Relaxed structures from a DFT study of the D022 Al3Ti(112) / 7.3 O atoms per nm² / D022 Al3Ti(112) junction

They can include metastable forms and reference structures, such as a clean host or a free molecule. Learned potentials proposed many of the starting structures, and made any amorphous part.

The stack (90 Al, 6 O and 30 Ti atoms, net moment 0.1 μB), relaxed in r2SCAN under constraints:
126
Lattice="7.4091 0 0 -2.9722 11.0895 0 0 0 34" pbc="T T F"
Ti 3.45 0.272 6.5
Al 0.732 1.196 6.5
Al 5.424 2.12 6.5
Al 2.707 3.045 6.5
Ti -0.011 3.969 6.5
Al 4.681 4.893 6.5
Al 1.964 5.817 6.5
Al -0.754 6.741 6.5
Ti 3.938 7.665 6.5
Al 1.221 8.589 6.5
Al -1.497 9.513 6.5
Al 3.195 10.438 6.5
Al 5.18 0.403 8.786
Al 2.463 1.327 8.786
Al -0.255 2.251 8.786
Ti 4.437 3.175 8.786
Al 1.72 4.099 8.786
Al -0.998 5.023 8.786
Al 3.694 5.947 8.786
Ti 0.976 6.871 8.786
Al -1.741 7.796 8.786
Al 2.951 8.72 8.786
Al 0.233 9.644 8.786
Ti -2.484 10.568 8.786
Al 6.875 0.56 11.043
Al 0.011 7.896 11.045
Al 4.687 8.828 11.021
Al 4.176 1.456 11.086
Ti 1.473 2.383 11.14
Al 6.154 3.324 11.083
Al 3.44 4.248 11.093
Al 0.729 5.157 11.088
Ti 5.425 6.089 11.111
Al 2.715 6.996 11.096
Ti 1.951 9.766 11.082
Al -0.755 10.692 11.055
Ti -0.981 8.888 13.244
Al 3.731 9.877 13.186
Al 1.199 0.666 13.301
Ti 5.861 1.603 13.388
Al 3.236 2.604 13.369
Al 0.432 3.534 13.358
Al 5.167 4.447 13.378
Ti 2.454 5.332 13.437
Al -0.252 6.236 13.418
Al 4.411 7.168 13.431
Al 1.726 8.07 13.388
Al 0.918 10.794 13.365
O 1.396 0.834 15.171
Al -1.693 10.086 15.392
Al 2.758 10.928 15.382
Al 0.054 1.983 15.597
Al 4.884 2.985 15.634
Ti -0.504 4.6 15.743
Al 0.763 8.99 15.707
Ti 3.315 1.002 15.837
Al 2.178 3.718 15.783
Al 4.143 5.522 15.76
Al 1.426 6.363 15.798
Al -1.292 7.267 15.758
Ti 3.42 8.211 15.855
O 4.173 10.144 16.253
O -0.306 10.272 16.572
O 5.034 0.235 16.973
O 0.03 1.458 17.329
Ti 3.689 3.475 18.141
Al 1.006 4.458 18.191
Al 5.701 5.32 18.157
Al 2.99 6.179 18.176
Ti 0.218 7.133 18.191
Ti 3.843 10.735 18.163
Al 1.627 1.693 18.306
Al 6.413 2.694 18.251
Al 4.963 7.954 18.268
Al -0.302 9.764 18.316
Al 2.253 8.722 18.387
Al 4.39 0.875 18.506
O -1.609 10.956 18.676
Al 5.402 3.642 20.546
Al 2.711 4.563 20.52
Al -0.029 5.479 20.519
Ti 4.678 6.379 20.518
Al 6.198 0.914 20.578
Ti 0.716 2.811 20.629
Al 1.957 7.268 20.576
Al -0.724 8.197 20.572
Al 3.907 9.135 20.581
Ti 1.252 10.117 20.555
Al -1.515 11.086 20.557
Al 3.37 1.851 20.665
Ti 5.162 1.95 22.836
Al 4.415 4.717 22.834
Ti 1.701 5.634 22.821
Al -1.008 6.56 22.843
Al 3.692 7.472 22.845
Al 0.969 8.4 22.849
Ti -1.753 9.34 22.792
Al 2.945 10.262 22.846
Al 3.205 0.081 22.861
Al 0.468 1.025 22.859
Al 2.438 2.89 22.881
Al -0.286 3.808 22.865
Al 4.916 0.227 25.135
Ti 2.199 1.151 25.135
Al -0.519 2.075 25.135
Al 4.173 2.999 25.135
Al 1.456 3.923 25.135
Ti -1.262 4.848 25.135
Al 3.43 5.772 25.135
Al 0.713 6.696 25.135
Al -2.005 7.62 25.135
Ti 2.687 8.544 25.135
Al -0.03 9.468 25.135
Al -2.748 10.392 25.135
Ti 6.646 0.357 27.421
Al 3.929 1.281 27.421
Al 1.212 2.206 27.421
Al 5.903 3.13 27.421
Ti 3.186 4.054 27.421
Al 0.469 4.978 27.421
Al 5.16 5.902 27.421
Al 2.443 6.826 27.421
Ti -0.274 7.75 27.421
Al 4.417 8.674 27.421
Al 1.7 9.599 27.421
Al -1.017 10.523 27.421

One of the parted halves (45 Al, 4 O and 15 Ti atoms), relaxed in r2SCAN with the first 24 atoms held:
64
Lattice="7.4091 0 0 -2.9722 11.0895 0 0 0 34" pbc="T T F"
Al 4.988 0.118 25.166
Ti 2.27 1.042 25.166
Al -0.447 1.967 25.166
Al 4.245 2.891 25.166
Al 1.527 3.815 25.166
Ti -1.19 4.739 25.166
Al 3.502 5.663 25.166
Al 0.784 6.587 25.166
Al -1.933 7.511 25.166
Ti 2.759 8.435 25.166
Al 0.041 9.36 25.166
Al -2.676 10.284 25.166
Ti 6.718 0.249 27.453
Al 4.001 1.173 27.453
Al 1.283 2.097 27.453
Al 5.975 3.021 27.453
Ti 3.258 3.945 27.453
Al 0.54 4.869 27.453
Al 5.232 5.793 27.453
Al 2.515 6.718 27.453
Ti -0.203 7.642 27.453
Al 4.489 8.566 27.453
Al 1.772 9.49 27.453
Al -0.946 10.414 27.453
O 0.198 1.28 17.215
O 5.401 3.592 17.38
O -0.039 5.409 17.417
O 3.796 9.078 17.394
Al 1.824 1.455 18.052
Al 6.461 2.333 18.186
Al 5.747 5.176 18.178
Al 2.185 8.791 18.178
Ti 4.132 10.787 18.243
Ti 3.727 3.369 18.35
Al 1.152 4.271 18.278
Al 5.054 8.052 18.292
Al -0.386 9.788 18.254
Al 4.416 0.586 18.441
Al 3.001 6.088 18.4
Ti 0.252 7.068 18.356
Ti 0.76 2.645 20.517
Ti 4.778 6.311 20.476
Al -1.437 10.945 20.508
Al 6.207 0.769 20.597
Al 3.49 1.706 20.622
Al 5.471 3.529 20.617
Al 2.755 4.485 20.648
Al 0.069 5.388 20.633
Al 2.025 7.233 20.597
Al -0.713 8.208 20.625
Al 4.007 9.084 20.637
Ti 1.286 9.984 20.586
Al 0.538 0.904 22.852
Ti 5.238 1.836 22.878
Al 2.511 2.767 22.887
Al -0.197 3.675 22.876
Al 4.491 4.602 22.876
Ti 1.765 5.532 22.9
Al -0.94 6.457 22.877
Al 3.76 7.371 22.862
Al 1.029 8.298 22.878
Ti -1.689 9.237 22.881
Al 3.005 10.154 22.881
Al 0.279 11.084 22.867

One of the parted halves (45 Al, 3 O and 15 Ti atoms), relaxed in r2SCAN with the first 24 atoms held:
63
Lattice="7.4091 0 0 -2.9722 11.0895 0 0 0 34" pbc="T T F"
Ti 3.45 0.272 6.5
Al 0.732 1.196 6.5
Al 5.424 2.12 6.5
Al 2.707 3.045 6.5
Ti -0.011 3.969 6.5
Al 4.681 4.893 6.5
Al 1.964 5.817 6.5
Al -0.754 6.741 6.5
Ti 3.938 7.665 6.5
Al 1.221 8.589 6.5
Al -1.497 9.513 6.5
Al 3.195 10.438 6.5
Al 5.18 0.403 8.786
Al 2.463 1.327 8.786
Al -0.255 2.251 8.786
Ti 4.437 3.175 8.786
Al 1.72 4.099 8.786
Al -0.998 5.023 8.786
Al 3.694 5.947 8.786
Ti 0.976 6.871 8.786
Al -1.741 7.796 8.786
Al 2.951 8.72 8.786
Al 0.233 9.644 8.786
Ti -2.484 10.568 8.786
Al 6.9 0.541 11.079
Al 4.18 1.463 11.102
Ti 1.482 2.367 11.059
Al 6.172 3.306 11.067
Al 3.444 4.228 11.092
Al 0.733 5.145 11.06
Ti 5.425 6.073 11.065
Al 2.702 7.004 11.069
Al -0.02 7.934 11.083
Al 4.671 8.852 11.075
Ti 1.958 9.781 11.085
Al -0.746 10.697 11.072
Al 1.247 0.674 13.325
Al 0.541 3.423 13.308
Al 5.187 4.382 13.318
Al -0.277 6.178 13.33
Al 4.427 7.141 13.297
Al 1.692 8.051 13.338
Al 3.657 9.926 13.347
Ti 5.93 1.617 13.419
Al 3.222 2.535 13.428
Ti 2.487 5.301 13.449
Ti -1.038 8.98 13.435
Al 0.991 10.811 13.397
Al 0.278 1.757 15.549
Ti -0.546 4.403 15.545
Al -1.245 7.267 15.575
Ti 3.47 8.138 15.606
Al 0.744 9.081 15.621
Ti 2.953 0.764 15.66
Al 2.094 3.562 15.673
Al 4.137 5.364 15.736
Al 1.295 6.399 15.696
Al -2.183 10.236 15.653
Al 4.835 2.584 15.83
Al 2.61 10.927 15.816
O 5.247 4.17 16.596
O 4.65 6.917 16.557
O 4.552 1.059 16.766

One of the parted halves (45 Al, 3 O and 15 Ti atoms), relaxed in r2SCAN with the first 24 atoms held:
63
Lattice="7.4091 0 0 -2.9722 11.0895 0 0 0 34" pbc="T T F"
Al 4.988 0.118 25.166
Ti 2.27 1.042 25.166
Al -0.447 1.967 25.166
Al 4.245 2.891 25.166
Al 1.527 3.815 25.166
Ti -1.19 4.739 25.166
Al 3.502 5.663 25.166
Al 0.784 6.587 25.166
Al -1.933 7.511 25.166
Ti 2.759 8.435 25.166
Al 0.041 9.36 25.166
Al -2.676 10.284 25.166
Ti 6.718 0.249 27.453
Al 4.001 1.173 27.453
Al 1.283 2.097 27.453
Al 5.975 3.021 27.453
Ti 3.258 3.945 27.453
Al 0.54 4.869 27.453
Al 5.232 5.793 27.453
Al 2.515 6.718 27.453
Ti -0.203 7.642 27.453
Al 4.489 8.566 27.453
Al 1.772 9.49 27.453
Al -0.946 10.414 27.453
O 0.703 8.736 17.26
O 5.436 3.603 17.422
O -0.03 5.446 17.435
Al 1.862 1.477 18.11
Al 2.325 8.948 18.114
Al 6.503 2.309 18.224
Al 1.212 4.298 18.202
Al -0.482 9.858 18.185
Al 5.811 5.161 18.268
Ti 0.321 7.153 18.27
Al 4.55 0.569 18.398
Ti 3.759 3.425 18.355
Al 3.064 6.171 18.366
Al 4.913 8.124 18.363
Ti 4.219 10.81 18.381
Ti 0.779 2.649 20.487
Ti 4.781 6.294 20.525
Al 6.203 0.793 20.635
Al 3.498 1.706 20.586
Al 5.489 3.516 20.629
Al 2.755 4.514 20.627
Al 0.082 5.396 20.632
Al 2.035 7.268 20.559
Al -0.707 8.191 20.581
Al 3.994 9.114 20.618
Ti 1.268 10.012 20.597
Al -1.445 10.949 20.566
Al 0.54 0.912 22.87
Ti 5.225 1.839 22.894
Al 2.518 2.77 22.874
Al -0.19 3.675 22.872
Al 4.496 4.605 22.878
Ti 1.77 5.539 22.885
Al -0.937 6.457 22.876
Al 3.756 7.382 22.859
Al 1.027 8.299 22.869
Ti -1.676 9.231 22.877
Al 3.007 10.16 22.89
Al 0.278 11.084 22.874

One of the parted halves (36 Al, 3 O and 12 Ti atoms), relaxed in r2SCAN with the first 24 atoms held:
51
Lattice="7.4091 0 0 -2.9722 11.0895 0 0 0 34" pbc="T T F"
Ti 3.45 0.272 6.5
Al 0.732 1.196 6.5
Al 5.424 2.12 6.5
Al 2.707 3.045 6.5
Ti -0.011 3.969 6.5
Al 4.681 4.893 6.5
Al 1.964 5.817 6.5
Al -0.754 6.741 6.5
Ti 3.938 7.665 6.5
Al 1.221 8.589 6.5
Al -1.497 9.513 6.5
Al 3.195 10.438 6.5
Al 5.18 0.403 8.786
Al 2.463 1.327 8.786
Al -0.255 2.251 8.786
Ti 4.437 3.175 8.786
Al 1.72 4.099 8.786
Al -0.998 5.023 8.786
Al 3.694 5.947 8.786
Ti 0.976 6.871 8.786
Al -1.741 7.796 8.786
Al 2.951 8.72 8.786
Al 0.233 9.644 8.786
Ti -2.484 10.568 8.786
Al 6.943 0.511 11.045
Al 4.192 1.477 11.04
Al 6.13 3.298 11.024
Al 3.442 4.199 11.032
Al 0.709 5.176 11.04
Al 2.683 7.033 11.06
Al 0.007 7.904 11.063
Al 4.69 8.859 11.064
Ti 1.977 9.798 11.149
Al -0.717 10.694 11.085
Ti 1.476 2.376 11.243
Ti 5.388 6.035 11.239
Al 1.188 0.503 13.337
Ti 5.899 1.533 13.313
Al 0.39 3.678 13.333
Ti 2.503 5.26 13.304
Ti -1.014 8.946 13.285
Al 3.106 2.464 13.449
Al -0.214 6.311 13.378
Al 4.246 7.337 13.39
Al 3.713 9.925 13.353
Al 5.156 4.426 13.457
Al 1.634 8.075 13.451
Al 0.859 10.693 13.566
O 4.221 1.242 14.234
O 6.301 3.217 14.219
O 3.605 3.998 14.301

One of the parted halves (54 Al, 3 O and 18 Ti atoms), relaxed in r2SCAN with the first 24 atoms held:
75
Lattice="7.4091 0 0 -2.9722 11.0895 0 0 0 34" pbc="T T F"
Al 4.988 0.118 25.166
Ti 2.27 1.042 25.166
Al -0.447 1.967 25.166
Al 4.245 2.891 25.166
Al 1.527 3.815 25.166
Ti -1.19 4.739 25.166
Al 3.502 5.663 25.166
Al 0.784 6.587 25.166
Al -1.933 7.511 25.166
Ti 2.759 8.435 25.166
Al 0.041 9.36 25.166
Al -2.676 10.284 25.166
Ti 6.718 0.249 27.453
Al 4.001 1.173 27.453
Al 1.283 2.097 27.453
Al 5.975 3.021 27.453
Ti 3.258 3.945 27.453
Al 0.54 4.869 27.453
Al 5.232 5.793 27.453
Al 2.515 6.718 27.453
Ti -0.203 7.642 27.453
Al 4.489 8.566 27.453
Al 1.772 9.49 27.453
Al -0.946 10.414 27.453
O 3.182 2.108 14.932
O 3.684 9.5 14.952
O 1.011 4.502 15.076
Al 4.829 2.294 15.763
Al -2.111 9.713 15.821
Al 2.058 3.213 15.88
Al 1.45 6.07 15.888
Al 2.519 10.622 15.915
Ti 2.744 0.546 15.996
Ti 3.277 7.964 16.021
Al 0.504 8.85 16.026
Ti -0.635 4.196 16.083
Al 4.122 5.168 16.059
Al -1.452 6.968 16.089
Al 0.022 1.407 16.162
Ti 3.745 3.436 18.246
Al 4.504 0.667 18.25
Al 1.771 1.578 18.312
Al 6.455 2.505 18.344
Al 1.031 4.325 18.345
Al 5.711 5.287 18.348
Al 3.015 6.188 18.315
Ti 0.302 7.085 18.26
Al 4.988 8.056 18.297
Al 2.239 8.987 18.281
Al -0.458 9.887 18.31
Ti 4.233 10.803 18.318
Al 6.214 0.784 20.589
Al 3.509 1.705 20.568
Ti 0.786 2.628 20.612
Al 5.474 3.564 20.601
Al 2.768 4.47 20.588
Al 0.045 5.405 20.595
Ti 4.727 6.333 20.626
Al 2.019 7.25 20.584
Al -0.693 8.169 20.575
Al 3.986 9.1 20.585
Ti 1.279 10.02 20.592
Al -1.445 10.95 20.588
Al 0.537 0.909 22.882
Ti 5.23 1.841 22.863
Al 2.521 2.76 22.875
Al -0.203 3.687 22.884
Al 4.483 4.608 22.886
Ti 1.772 5.533 22.863
Al -0.942 6.459 22.881
Al 3.74 7.389 22.882
Al 1.027 8.301 22.875
Ti -1.687 9.23 22.856
Al 3.004 10.156 22.877
Al 0.283 11.083 22.87

One of the parted halves (45 Al, 1 O and 15 Ti atoms), relaxed in r2SCAN with the first 24 atoms held:
61
Lattice="7.4091 0 0 -2.9722 11.0895 0 0 0 34" pbc="T T F"
Ti 3.45 0.272 6.5
Al 0.732 1.196 6.5
Al 5.424 2.12 6.5
Al 2.707 3.045 6.5
Ti -0.011 3.969 6.5
Al 4.681 4.893 6.5
Al 1.964 5.817 6.5
Al -0.754 6.741 6.5
Ti 3.938 7.665 6.5
Al 1.221 8.589 6.5
Al -1.497 9.513 6.5
Al 3.195 10.438 6.5
Al 5.18 0.403 8.786
Al 2.463 1.327 8.786
Al -0.255 2.251 8.786
Ti 4.437 3.175 8.786
Al 1.72 4.099 8.786
Al -0.998 5.023 8.786
Al 3.694 5.947 8.786
Ti 0.976 6.871 8.786
Al -1.741 7.796 8.786
Al 2.951 8.72 8.786
Al 0.233 9.644 8.786
Ti -2.484 10.568 8.786
Al 6.904 0.53 11.095
Al 4.183 1.453 11.071
Ti 1.47 2.378 11.071
Al 6.161 3.311 11.08
Al 3.442 4.232 11.085
Al 0.728 5.147 11.08
Ti 5.427 6.073 11.065
Al 2.711 7.002 11.078
Al -0.008 7.919 11.09
Al 4.682 8.843 11.064
Ti 1.964 9.763 11.059
Al -0.759 10.706 11.082
Al 3.173 2.515 13.327
Al 0.486 3.405 13.342
Al 4.459 7.117 13.33
Al 3.699 9.886 13.339
Al 0.986 10.801 13.311
Al 1.217 0.672 13.401
Ti 5.872 1.59 13.418
Al 5.171 4.366 13.374
Ti 2.457 5.274 13.43
Al -0.254 6.204 13.379
Al 1.728 8.057 13.38
Ti -1 8.994 13.399
Ti 3.019 0.837 15.575
Ti -0.478 4.503 15.591
Al 4.233 5.53 15.627
Al -1.268 7.295 15.639
Ti 3.487 8.193 15.561
Al 2.715 10.89 15.579
Al 0.161 1.802 15.663
Al 0.759 9.176 15.669
Al 4.942 2.837 15.777
Al 2.098 3.619 15.75
Al 1.397 6.458 15.779
Al -2.021 10.139 15.78
O 3.336 2.467 16.558

One of the parted halves (45 Al, 5 O and 15 Ti atoms), relaxed in r2SCAN with the first 24 atoms held:
65
Lattice="7.4091 0 0 -2.9722 11.0895 0 0 0 34" pbc="T T F"
Al 4.988 0.118 25.166
Ti 2.27 1.042 25.166
Al -0.447 1.967 25.166
Al 4.245 2.891 25.166
Al 1.527 3.815 25.166
Ti -1.19 4.739 25.166
Al 3.502 5.663 25.166
Al 0.784 6.587 25.166
Al -1.933 7.511 25.166
Ti 2.759 8.435 25.166
Al 0.041 9.36 25.166
Al -2.676 10.284 25.166
Ti 6.718 0.249 27.453
Al 4.001 1.173 27.453
Al 1.283 2.097 27.453
Al 5.975 3.021 27.453
Ti 3.258 3.945 27.453
Al 0.54 4.869 27.453
Al 5.232 5.793 27.453
Al 2.515 6.718 27.453
Ti -0.203 7.642 27.453
Al 4.489 8.566 27.453
Al 1.772 9.49 27.453
Al -0.946 10.414 27.453
O 4.024 4.84 17.19
O -1.253 6.815 17.182
O 0.261 1.257 17.284
O -0.573 3.992 17.4
O 3.858 9.056 17.376
Al 5.633 5.241 17.879
Al 1.836 1.436 18.184
Al 6.491 2.37 18.159
Al 2.908 6.034 18.236
Al 5.069 7.954 18.202
Al 2.247 8.797 18.163
Ti 3.593 3.404 18.347
Ti 0.256 7.15 18.303
Ti 4.247 10.747 18.264
Al 4.449 0.716 18.364
Al 0.947 4.279 18.43
Al -0.355 9.849 18.366
Al 5.489 3.549 20.502
Ti 4.712 6.332 20.505
Al 6.248 0.787 20.583
Al 3.504 1.704 20.649
Ti 0.788 2.623 20.637
Al 2.749 4.477 20.63
Al 0.006 5.417 20.585
Al 2.034 7.252 20.614
Al -0.712 8.208 20.578
Al 4.016 9.089 20.636
Ti 1.323 10.025 20.567
Al -1.43 10.951 20.575
Al 0.543 0.904 22.876
Ti 5.249 1.841 22.864
Al 2.515 2.766 22.903
Al -0.217 3.7 22.881
Al 4.489 4.598 22.852
Ti 1.759 5.536 22.878
Al -0.951 6.468 22.873
Al 3.752 7.368 22.873
Al 1.028 8.303 22.871
Ti -1.689 9.226 22.877
Al 3.011 10.159 22.879
Al 0.294 11.079 22.875

One of the parted halves (45 Al, 3 O and 15 Ti atoms), relaxed in r2SCAN with the first 24 atoms held:
63
Lattice="7.4091 0 0 -2.9722 11.0895 0 0 0 34" pbc="T T F"
Ti 3.45 0.272 6.5
Al 0.732 1.196 6.5
Al 5.424 2.12 6.5
Al 2.707 3.045 6.5
Ti -0.011 3.969 6.5
Al 4.681 4.893 6.5
Al 1.964 5.817 6.5
Al -0.754 6.741 6.5
Ti 3.938 7.665 6.5
Al 1.221 8.589 6.5
Al -1.497 9.513 6.5
Al 3.195 10.438 6.5
Al 5.18 0.403 8.786
Al 2.463 1.327 8.786
Al -0.255 2.251 8.786
Ti 4.437 3.175 8.786
Al 1.72 4.099 8.786
Al -0.998 5.023 8.786
Al 3.694 5.947 8.786
Ti 0.976 6.871 8.786
Al -1.741 7.796 8.786
Al 2.951 8.72 8.786
Al 0.233 9.644 8.786
Ti -2.484 10.568 8.786
Al 6.902 0.534 11.094
Al 4.186 1.458 11.077
Ti 1.479 2.377 11.068
Al 6.161 3.31 11.075
Al 3.438 4.24 11.081
Al 0.73 5.145 11.079
Ti 5.432 6.076 11.058
Al 2.708 7.003 11.083
Al -0.001 7.921 11.079
Al 4.678 8.845 11.062
Ti 1.952 9.773 11.076
Al -0.75 10.706 11.084
Al 3.168 2.52 13.32
Al 0.495 3.403 13.326
Al 5.17 4.401 13.324
Al 4.456 7.123 13.318
Al 3.692 9.892 13.335
Al 1.215 0.649 13.394
Ti 5.878 1.623 13.428
Al -0.248 6.211 13.367
Al 1.722 8.057 13.387
Ti -0.99 8.993 13.356
Al 0.984 10.816 13.372
Ti 2.471 5.267 13.466
Al 0.186 1.746 15.587
Ti -0.509 4.492 15.599
Al -1.299 7.347 15.555
Ti 3.468 8.197 15.572
Al 2.773 10.882 15.59
Ti 2.929 0.764 15.684
Al 4.85 2.754 15.685
Al 4.157 5.607 15.727
Al 2.039 3.621 15.751
Al 1.388 6.439 15.844
Al 0.759 9.149 15.77
Al -2.047 10.058 15.841
O 3.28 2.472 16.516
O 5.222 4.314 16.53
O -0.425 10.27 16.695

One of the parted halves (45 Al, 3 O and 15 Ti atoms), relaxed in r2SCAN with the first 24 atoms held:
63
Lattice="7.4091 0 0 -2.9722 11.0895 0 0 0 34" pbc="T T F"
Al 4.988 0.118 25.166
Ti 2.27 1.042 25.166
Al -0.447 1.967 25.166
Al 4.245 2.891 25.166
Al 1.527 3.815 25.166
Ti -1.19 4.739 25.166
Al 3.502 5.663 25.166
Al 0.784 6.587 25.166
Al -1.933 7.511 25.166
Ti 2.759 8.435 25.166
Al 0.041 9.36 25.166
Al -2.676 10.284 25.166
Ti 6.718 0.249 27.453
Al 4.001 1.173 27.453
Al 1.283 2.097 27.453
Al 5.975 3.021 27.453
Ti 3.258 3.945 27.453
Al 0.54 4.869 27.453
Al 5.232 5.793 27.453
Al 2.515 6.718 27.453
Ti -0.203 7.642 27.453
Al 4.489 8.566 27.453
Al 1.772 9.49 27.453
Al -0.946 10.414 27.453
O 2.611 4.711 17.378
O -0.085 5.482 17.449
O 2.003 7.459 17.441
Al 2.388 9.096 18.115
Al 4.586 0.624 18.235
Al 1.061 4.276 18.22
Al 3.118 6.24 18.23
Al 1.968 1.372 18.283
Al 6.441 2.39 18.3
Al 5.827 5.022 18.339
Al 5.037 8.194 18.34
Al -0.461 9.865 18.332
Ti 3.72 3.437 18.355
Ti 0.32 7.164 18.352
Ti 4.263 10.842 18.376
Ti 4.745 6.325 20.447
Ti 0.829 2.666 20.456
Ti 1.27 9.995 20.545
Al 6.215 0.796 20.604
Al 3.536 1.672 20.606
Al 5.507 3.523 20.627
Al 2.781 4.497 20.64
Al 0.084 5.41 20.646
Al 2.02 7.227 20.63
Al -0.722 8.193 20.631
Al 3.969 9.104 20.586
Al -1.452 10.933 20.608
Al 0.54 0.913 22.882
Ti 5.233 1.839 22.878
Al 2.525 2.764 22.873
Al -0.184 3.67 22.868
Al 4.5 4.602 22.881
Ti 1.768 5.535 22.882
Al -0.942 6.463 22.884
Al 3.758 7.372 22.857
Al 1.027 8.302 22.884
Ti -1.692 9.239 22.89
Al 3.011 10.152 22.877
Al 0.293 11.073 22.87

One of the parted halves (45 Al, 2 O and 15 Ti atoms), relaxed in r2SCAN with the first 24 atoms held:
62
Lattice="7.4091 0 0 -2.9722 11.0895 0 0 0 34" pbc="T T F"
Ti 3.45 0.272 6.5
Al 0.732 1.196 6.5
Al 5.424 2.12 6.5
Al 2.707 3.045 6.5
Ti -0.011 3.969 6.5
Al 4.681 4.893 6.5
Al 1.964 5.817 6.5
Al -0.754 6.741 6.5
Ti 3.938 7.665 6.5
Al 1.221 8.589 6.5
Al -1.497 9.513 6.5
Al 3.195 10.438 6.5
Al 5.18 0.403 8.786
Al 2.463 1.327 8.786
Al -0.255 2.251 8.786
Ti 4.437 3.175 8.786
Al 1.72 4.099 8.786
Al -0.998 5.023 8.786
Al 3.694 5.947 8.786
Ti 0.976 6.871 8.786
Al -1.741 7.796 8.786
Al 2.951 8.72 8.786
Al 0.233 9.644 8.786
Ti -2.484 10.568 8.786
Al 6.897 0.534 11.096
Al 4.18 1.459 11.073
Ti 1.472 2.377 11.06
Al 6.156 3.312 11.074
Al 3.435 4.241 11.085
Al 0.724 5.148 11.088
Ti 5.428 6.076 11.065
Al 2.71 7.001 11.082
Al -0.005 7.917 11.091
Al 4.677 8.843 11.067
Ti 1.96 9.764 11.059
Al -0.754 10.7 11.069
Al 3.154 2.513 13.326
Al 0.479 3.409 13.31
Al 5.165 4.389 13.326
Al 4.46 7.115 13.332
Al 3.691 9.889 13.349
Al 0.988 10.798 13.312
Al 1.218 0.658 13.353
Ti 5.858 1.611 13.449
Al -0.261 6.212 13.4
Al 1.72 8.052 13.387
Ti -1.001 9.005 13.383
Ti 2.466 5.26 13.476
Ti 2.941 0.789 15.569
Al 0.197 1.72 15.564
Ti -0.517 4.463 15.599
Al -1.317 7.376 15.637
Ti 3.471 8.179 15.564
Al 2.686 10.871 15.597
Al 4.82 2.741 15.694
Al 4.145 5.6 15.737
Al 0.736 9.157 15.676
Al 2.036 3.593 15.758
Al 1.37 6.438 15.825
Al -2.047 10.1 15.794
O 3.26 2.43 16.546
O 5.214 4.301 16.529

One of the parted halves (45 Al, 4 O and 15 Ti atoms), relaxed in r2SCAN with the first 24 atoms held:
64
Lattice="7.4091 0 0 -2.9722 11.0895 0 0 0 34" pbc="T T F"
Al 4.988 0.118 25.166
Ti 2.27 1.042 25.166
Al -0.447 1.967 25.166
Al 4.245 2.891 25.166
Al 1.527 3.815 25.166
Ti -1.19 4.739 25.166
Al 3.502 5.663 25.166
Al 0.784 6.587 25.166
Al -1.933 7.511 25.166
Ti 2.759 8.435 25.166
Al 0.041 9.36 25.166
Al -2.676 10.284 25.166
Ti 6.718 0.249 27.453
Al 4.001 1.173 27.453
Al 1.283 2.097 27.453
Al 5.975 3.021 27.453
Ti 3.258 3.945 27.453
Al 0.54 4.869 27.453
Al 5.232 5.793 27.453
Al 2.515 6.718 27.453
Ti -0.203 7.642 27.453
Al 4.489 8.566 27.453
Al 1.772 9.49 27.453
Al -0.946 10.414 27.453
O 1.523 0.006 17.341
O 2.621 4.719 17.379
O 2.032 7.455 17.432
O -0.058 5.483 17.464
Al 2.386 9.101 18.099
Al 4.643 0.647 18.237
Al 1.075 4.241 18.184
Al 3.127 6.232 18.228
Al -0.431 9.819 18.247
Al 2.058 1.457 18.284
Al 6.407 2.438 18.348
Al 5.834 5.063 18.346
Ti 0.318 7.203 18.324
Ti 4.321 10.844 18.34
Ti 3.759 3.441 18.358
Al 5.049 8.118 18.418
Ti 0.83 2.636 20.428
Ti 4.724 6.31 20.477
Ti 1.251 9.996 20.511
Al 6.212 0.781 20.614
Al 3.548 1.666 20.612
Al 5.505 3.527 20.639
Al 2.759 4.49 20.633
Al 0.08 5.397 20.638
Al 2.016 7.221 20.625
Al -0.725 8.169 20.646
Al 3.963 9.096 20.599
Al -1.443 10.91 20.622
Al 0.542 0.909 22.876
Ti 5.231 1.837 22.881
Al 2.526 2.758 22.871
Al -0.182 3.664 22.863
Al 4.491 4.602 22.885
Ti 1.768 5.532 22.883
Al -0.943 6.457 22.883
Al 3.75 7.371 22.865
Al 1.023 8.302 22.882
Ti -1.698 9.236 22.889
Al 3.007 10.153 22.878
Al 0.295 11.065 22.869
